Relaxed structures: Pnma GeSe(100) on P-4m2 HgCdTe2(100) [zincblende (110)]

5 cells of GeSe(100) on 3 of HgCdTe2(100), with [001] along [010]; the film is strained by +3.9% and +0.8% in the plane and −1.0% along its normal. The learned potential PET-MAD placed the film on the substrate, for up to three pairs of terminations. DFT then relaxed up to 6 Å on each side of the interface, with the rest of the substrate held and the rest of the film rigid, and the same atoms of each slab alone.

The strained slab of Pnma GeSe(100) alone (50 Ge and 50 Se atoms), relaxed in r2SCAN+rVV10:
100
Lattice="4.6089 0 0 0 19.6655 0 0 0 38.4" pbc="T T F"
Ge 4.502 3.11 7.018
Ge 4.5 7.046 7.018
Ge 4.499 10.977 7.019
Ge 4.5 14.91 7.018
Ge 4.501 18.841 7.018
Se 1.579 1.142 7.216
Se 1.578 5.079 7.217
Se 1.579 9.012 7.218
Se 1.578 12.943 7.219
Se 1.579 16.875 7.218
Se 3.892 3.112 9.462
Se 3.893 7.047 9.464
Se 3.892 10.979 9.464
Se 3.892 14.91 9.463
Se 3.893 18.843 9.463
Ge 2.204 1.144 9.68
Ge 2.205 5.08 9.68
Ge 2.204 9.012 9.681
Ge 2.203 12.944 9.682
Ge 2.205 16.877 9.681
Ge 1.107 3.119 12.426
Ge 1.107 7.052 12.426
Ge 1.107 10.985 12.426
Ge 1.107 14.918 12.426
Ge 1.107 18.851 12.426
Se 4.049 1.143 12.706
Se 4.049 5.077 12.706
Se 4.049 9.01 12.706
Se 4.049 12.943 12.706
Se 4.049 16.876 12.706
Se 1.746 3.107 14.896
Se 1.746 7.04 14.896
Se 1.746 10.973 14.896
Se 1.746 14.906 14.896
Se 1.746 18.84 14.896
Ge 3.412 1.148 15.178
Ge 3.412 5.081 15.178
Ge 3.412 9.014 15.178
Ge 3.412 12.947 15.178
Ge 3.412 16.88 15.178
Ge 4.538 3.099 17.825
Ge 4.538 7.032 17.825
Ge 4.538 10.965 17.825
Ge 4.538 14.898 17.825
Ge 4.538 18.831 17.825
Se 1.596 1.141 18.104
Se 1.596 5.074 18.104
Se 1.596 9.007 18.104
Se 1.596 12.94 18.104
Se 1.596 16.873 18.104
Se 3.897 3.107 20.295
Se 3.897 7.04 20.295
Se 3.897 10.973 20.295
Se 3.897 14.906 20.295
Se 3.897 18.839 20.295
Ge 2.231 1.131 20.575
Ge 2.231 5.064 20.575
Ge 2.231 8.997 20.575
Ge 2.231 12.93 20.575
Ge 2.231 16.863 20.575
Ge 1.107 3.119 23.225
Ge 1.107 7.052 23.225
Ge 1.107 10.985 23.225
Ge 1.107 14.918 23.225
Ge 1.107 18.851 23.225
Se 4.049 1.143 23.505
Se 4.049 5.077 23.505
Se 4.049 9.01 23.505
Se 4.049 12.943 23.505
Se 4.049 16.876 23.505
Se 1.746 3.107 25.696
Se 1.746 7.04 25.696
Se 1.746 10.973 25.696
Se 1.746 14.906 25.696
Se 1.746 18.84 25.696
Ge 3.412 1.148 25.977
Ge 3.412 5.081 25.977
Ge 3.412 9.014 25.977
Ge 3.412 12.947 25.977
Ge 3.412 16.88 25.977
Ge 4.525 3.11 28.748
Ge 4.525 7.043 28.748
Ge 4.525 10.976 28.748
Ge 4.525 14.909 28.748
Ge 4.525 18.842 28.748
Se 1.598 1.142 28.973
Se 1.598 5.075 28.973
Se 1.598 9.008 28.973
Se 1.598 12.941 28.973
Se 1.598 16.874 28.973
Se 3.894 3.107 31.2
Se 3.894 7.04 31.2
Se 3.894 10.973 31.2
Se 3.894 14.906 31.2
Se 3.894 18.84 31.2
Ge 2.202 1.14 31.418
Ge 2.202 5.073 31.418
Ge 2.202 9.006 31.418
Ge 2.202 12.939 31.418
Ge 2.202 16.872 31.418

The interface (15 Cd, 50 Ge, 15 Hg, 50 Se and 30 Te atoms), relaxed in r2SCAN+rVV10:
160
Lattice="4.6089 0 0 0 19.6655 0 0 0 64" pbc="T T F"
Te 0.003 1.51 7.603
Te 0.003 8.066 7.603
Te 0.003 14.621 7.603
Cd 2.307 2.846 8.423
Cd 2.307 9.401 8.423
Cd 2.307 15.956 8.423
Hg 0.003 0.12 10.026
Hg 0.003 6.675 10.026
Hg 0.003 13.23 10.026
Te 2.305 4.975 10.194
Te 2.305 11.53 10.194
Te 2.305 18.086 10.194
Te 0 1.646 12.448
Cd 2.304 3.278 12.448
Te 0 8.201 12.448
Cd 2.304 9.833 12.448
Te 0 14.756 12.448
Cd 2.304 16.388 12.448
Hg 0 0 14.752
Te 2.304 4.909 14.752
Hg 0 6.555 14.752
Te 2.304 11.464 14.752
Hg 0 13.11 14.752
Te 2.304 18.02 14.752
Te 0 1.646 17.057
Cd 2.304 3.278 17.057
Te 0 8.201 17.057
Cd 2.304 9.833 17.057
Te 0 14.756 17.057
Cd 2.304 16.388 17.057
Hg 0 0 19.361
Te 2.304 4.909 19.361
Hg 0 6.555 19.361
Te 2.304 11.464 19.361
Hg 0 13.11 19.361
Te 2.304 18.02 19.361
Te 0 1.646 21.666
Cd 2.304 3.278 21.666
Te 0 8.201 21.666
Cd 2.304 9.833 21.666
Te 0 14.756 21.666
Cd 2.304 16.388 21.666
Hg 0 0 23.97
Te 2.304 4.909 23.97
Hg 0 6.555 23.97
Te 2.304 11.464 23.97
Hg 0 13.11 23.97
Te 2.304 18.02 23.97
Te 0.017 1.697 26.235
Te 4.562 8.246 26.247
Te 0.017 14.8 26.247
Cd 2.318 3.335 26.328
Cd 2.328 16.444 26.336
Cd 2.255 9.897 26.35
Hg 4.579 6.097 28.009
Hg 4.494 12.659 28.015
Hg 0.102 19.227 28.002
Te 2.273 4.759 28.742
Te 2.402 17.9 28.736
Te 2.198 11.334 28.764
Ge 2.031 1.39 31.921
Ge 2.03 9.26 31.945
Ge 1.978 5.321 32.026
Ge 2.018 13.183 31.963
Ge 1.973 17.114 32.006
Se 3.704 3.37 32.142
Se 3.714 7.27 32.103
Se 3.705 15.161 32.11
Se 3.701 19.073 32.146
Se 3.723 11.223 32.168
Se 1.408 1.387 34.365
Se 1.418 9.245 34.397
Se 1.413 13.19 34.41
Se 1.401 5.321 34.485
Se 1.397 17.116 34.472
Ge 4.321 3.348 34.616
Ge 4.322 7.293 34.59
Ge 4.344 11.216 34.635
Ge 4.316 15.153 34.597
Ge 4.324 19.092 34.621
Ge 3.25 1.368 37.351
Ge 3.25 5.301 37.351
Ge 3.25 9.234 37.351
Ge 3.25 13.167 37.351
Ge 3.25 17.101 37.351
Se 1.582 3.326 37.63
Se 1.582 7.259 37.63
Se 1.582 11.192 37.63
Se 1.582 15.125 37.63
Se 1.582 19.058 37.63
Se 3.888 1.356 39.821
Se 3.888 5.29 39.821
Se 3.888 9.223 39.821
Se 3.888 13.156 39.821
Se 3.888 17.089 39.821
Ge 0.946 3.33 40.103
Ge 0.946 7.263 40.103
Ge 0.946 11.196 40.103
Ge 0.946 15.13 40.103
Ge 0.946 19.063 40.103
Ge 2.072 1.348 42.75
Ge 2.072 5.281 42.75
Ge 2.072 9.214 42.75
Ge 2.072 13.147 42.75
Ge 2.072 17.08 42.75
Se 3.738 3.323 43.029
Se 3.738 7.257 43.029
Se 3.738 11.19 43.029
Se 3.738 15.123 43.029
Se 3.738 19.056 43.029
Se 1.431 1.356 45.219
Se 1.431 5.289 45.219
Se 1.431 9.222 45.219
Se 1.431 13.155 45.219
Se 1.431 17.088 45.219
Ge 4.374 3.313 45.5
Ge 4.374 7.246 45.5
Ge 4.374 11.18 45.5
Ge 4.374 15.113 45.5
Ge 4.374 19.046 45.5
Ge 3.25 1.368 48.15
Ge 3.25 5.301 48.15
Ge 3.25 9.234 48.15
Ge 3.25 13.167 48.15
Ge 3.25 17.101 48.15
Se 1.582 3.326 48.43
Se 1.582 7.259 48.43
Se 1.582 11.192 48.43
Se 1.582 15.125 48.43
Se 1.582 19.058 48.43
Se 3.888 1.356 50.62
Se 3.888 5.29 50.62
Se 3.888 9.223 50.62
Se 3.888 13.156 50.62
Se 3.888 17.089 50.62
Ge 0.946 3.33 50.902
Ge 0.946 7.263 50.902
Ge 0.946 11.196 50.902
Ge 0.946 15.13 50.902
Ge 0.946 19.063 50.902
Ge 2.059 1.359 53.673
Ge 2.059 5.292 53.673
Ge 2.059 9.226 53.673
Ge 2.059 13.159 53.673
Ge 2.059 17.092 53.673
Se 3.741 3.324 53.897
Se 3.741 7.257 53.897
Se 3.741 11.191 53.897
Se 3.741 15.124 53.897
Se 3.741 19.057 53.897
Se 1.428 1.356 56.125
Se 1.428 5.29 56.125
Se 1.428 9.223 56.125
Se 1.428 13.156 56.125
Se 1.428 17.089 56.125
Ge 4.345 3.322 56.343
Ge 4.345 7.256 56.343
Ge 4.345 11.189 56.343
Ge 4.345 15.122 56.343
Ge 4.345 19.055 56.343
